Relaxed crystal structures

ThTeSe (Pnma), relaxed in r2SCAN:
{"group": "Pnma", "cell": {"a": 8.04, "b": 4.562, "c": 9.294}, "sites": [["Th", "4c", 0.2768, 0.25, 0.1266], ["Te", "4c", 0.0318, 0.25, 0.8381], ["Se", "4c", 0.1437, 0.25, 0.4321]]}

HfTeS (Pnma), relaxed in r2SCAN:
{"group": "Pnma", "cell": {"a": 7.456, "b": 4.06, "c": 8.438}, "sites": [["Hf", "4c", 0.2846, 0.25, 0.1224], ["Te", "4c", 0.0341, 0.25, 0.8405], ["S", "4c", 0.1393, 0.25, 0.4285]]}

Mg2Si (Pnma), relaxed in r2SCAN:
{"group": "Pnma", "cell": {"a": 6.993, "b": 4.197, "c": 7.99}, "sites": [["Si", "4c", 0.253, 0.25, 0.124], ["Mg", "4c", 0.032, 0.25, 0.8339], ["Mg", "4c", 0.1402, 0.25, 0.4387]]}

ThTeS (P-62m), relaxed in r2SCAN:
{"group": "P-62m", "cell": {"a": 7.775, "c": 4.552}, "sites": [["Th", "1b", 0, 0, 0.5], ["Th", "2c", "1/3", "2/3", 0], ["S", "3f", 0.2558, 0, 0], ["Te", "3g", 0.5909, 0, 0.5]]}

ThTeS (P4/nmm), relaxed in r2SCAN:
{"group": "P4/nmm", "origin": 2, "cell": {"a": 4.544, "c": 7.936}, "sites": [["Th", "2c", 0.25, 0.25, 0.2138], ["Te", "2c", 0.25, 0.25, 0.6301], ["S", "2a", 0.75, 0.25, 0]]}
